Relaxed surfaces of MoGe2 (I4/mmm)

Miller indices refer to the conventional cell with roughly a = 3.3 Å, c = 8.2 Å. A slab's termination, or an adsorbate's site, needn't be the most stable one. Unless it was free, the lattice is the bulk crystal's, which may come from another functional.

A (110) slab with H added as an adsorbate (Ge24HMo12), relaxed in r2SCAN with the first 18 atoms held:
37
Lattice="-7.0405 4.0961 0 -7.0405 -4.0961 0 0 0 21.6205" pbc="T T F"
Ge -11.734 -1.293 5.988
Ge -7.04 -1.293 5.988
Ge -2.347 -1.293 5.988
Ge -11.734 1.293 5.988
Ge -7.04 1.293 5.988
Ge -2.347 1.293 5.988
Mo -9.387 0 6.182
Mo -4.694 0 6.182
Mo 0 0 6.182
Ge -7.04 -2.753 8.366
Ge -9.387 -1.343 8.366
Ge -4.694 -1.343 8.366
Mo -11.734 0 8.418
Mo -7.04 0 8.418
Mo -2.347 0 8.418
Ge -9.387 1.343 8.366
Ge -4.694 1.343 8.366
Ge -7.04 2.753 8.366
Mo -9.388 0 10.69
Mo -4.686 0 10.706
Mo -0.009 0 10.707
Ge -2.347 -1.357 10.76
Ge -11.736 -1.343 10.754
Ge -7.04 -1.342 10.754
Ge -11.736 1.343 10.754
Ge -7.04 1.342 10.754
Ge -2.347 1.357 10.76
Mo -11.737 0 12.938
Mo -7.04 0 12.938
Mo -2.348 0 12.988
Ge -7.037 -2.809 13.142
Ge -9.388 -1.288 13.135
Ge -4.699 -1.287 13.141
Ge -9.388 1.288 13.135
Ge -4.699 1.287 13.141
Ge -7.037 2.809 13.142
H -2.334 0 14.725

A (110) slab with S added as an adsorbate (Ge24Mo12S), relaxed in r2SCAN with the first 18 atoms held:
37
Lattice="-7.0405 4.0961 0 -7.0405 -4.0961 0 0 0 21.6205" pbc="T T F"
Ge -11.734 -1.293 5.988
Ge -7.04 -1.293 5.988
Ge -2.347 -1.293 5.988
Ge -11.734 1.293 5.988
Ge -7.04 1.293 5.988
Ge -2.347 1.293 5.988
Mo -9.387 0 6.182
Mo -4.694 0 6.182
Mo 0 0 6.182
Ge -7.04 -2.753 8.366
Ge -9.387 -1.343 8.366
Ge -4.694 -1.343 8.366
Mo -11.734 0 8.418
Mo -7.04 0 8.418
Mo -2.347 0 8.418
Ge -9.387 1.343 8.366
Ge -4.694 1.343 8.366
Ge -7.04 2.753 8.366
Ge -11.719 -1.332 10.72
Ge -7.042 -1.34 10.737
Mo -14.057 0.001 10.681
Mo -9.393 0.001 10.703
Ge -11.719 1.336 10.718
Ge -7.041 1.344 10.736
Ge -2.327 -1.342 10.763
Mo -4.66 0.002 10.804
Ge -2.328 1.346 10.763
Mo -11.772 0.003 12.926
Mo -7.124 0.003 12.91
Mo -2.297 0.003 12.993
Ge -7.094 -2.8 13.097
Ge -4.871 -1.395 13.149
Ge -9.426 -1.275 13.139
Ge -9.426 1.281 13.138
Ge -4.872 1.4 13.15
Ge -7.094 2.807 13.097
S -3.834 0.003 14.813

A (110) slab with S added as an adsorbate (Ge24Mo12S), relaxed in r2SCAN with the first 18 atoms held:
37
Lattice="-7.0405 4.0961 0 -7.0405 -4.0961 0 0 0 21.6205" pbc="T T F"
Ge -11.734 -1.293 5.988
Ge -7.04 -1.293 5.988
Ge -2.347 -1.293 5.988
Ge -11.734 1.293 5.988
Ge -7.04 1.293 5.988
Ge -2.347 1.293 5.988
Mo -9.387 0 6.182
Mo -4.694 0 6.182
Mo 0 0 6.182
Ge -7.04 -2.753 8.366
Ge -9.387 -1.343 8.366
Ge -4.694 -1.343 8.366
Mo -11.734 0 8.418
Mo -7.04 0 8.418
Mo -2.347 0 8.418
Ge -9.387 1.343 8.366
Ge -4.694 1.343 8.366
Ge -7.04 2.753 8.366
Ge -11.734 -1.311 10.683
Mo -14.07 0.005 10.718
Mo -9.398 0.005 10.718
Ge -11.734 1.32 10.679
Ge -7.057 -1.331 10.766
Ge -2.33 -1.331 10.766
Mo -4.694 0.007 10.774
Ge -7.057 1.342 10.765
Ge -2.33 1.342 10.765
Mo -11.734 0.009 12.924
Ge -4.694 -1.458 12.988
Mo -7.014 0.009 12.98
Mo -2.373 0.009 12.98
Ge -4.694 1.473 12.993
Ge -7.065 -2.788 13.143
Ge -9.363 -1.291 13.141
Ge -9.363 1.308 13.143
Ge -7.065 2.805 13.141
S -4.694 0.003 14.79

A (110) slab with S added as an adsorbate (Ge24Mo12S), relaxed in r2SCAN with the first 18 atoms held:
37
Lattice="-7.0405 4.0961 0 -7.0405 -4.0961 0 0 0 21.6205" pbc="T T F"
Ge -11.734 -1.293 5.988
Ge -7.04 -1.293 5.988
Ge -2.347 -1.293 5.988
Ge -11.734 1.293 5.988
Ge -7.04 1.293 5.988
Ge -2.347 1.293 5.988
Mo -9.387 0 6.182
Mo -4.694 0 6.182
Mo 0 0 6.182
Ge -7.04 -2.753 8.366
Ge -9.387 -1.343 8.366
Ge -4.694 -1.343 8.366
Mo -11.734 0 8.418
Mo -7.04 0 8.418
Mo -2.347 0 8.418
Ge -9.387 1.343 8.366
Ge -4.694 1.343 8.366
Ge -7.04 2.753 8.366
Ge -7.042 -1.343 10.734
Ge -2.345 -1.343 10.734
Mo -14.056 0 10.717
Mo -9.412 0 10.717
Mo -4.694 0 10.719
Ge -7.042 1.343 10.734
Ge -2.345 1.343 10.734
Ge -11.734 -1.34 10.77
Ge -11.734 1.34 10.77
Mo -7.054 0 12.915
Mo -2.334 0 12.915
Ge -7.096 -2.767 13.11
Ge -9.332 -1.329 13.11
Ge -4.694 -1.277 13.134
Ge -9.332 1.329 13.11
Ge -4.694 1.277 13.134
Ge -7.096 2.767 13.11
Mo -11.734 0 13.272
S -11.734 0 15.414
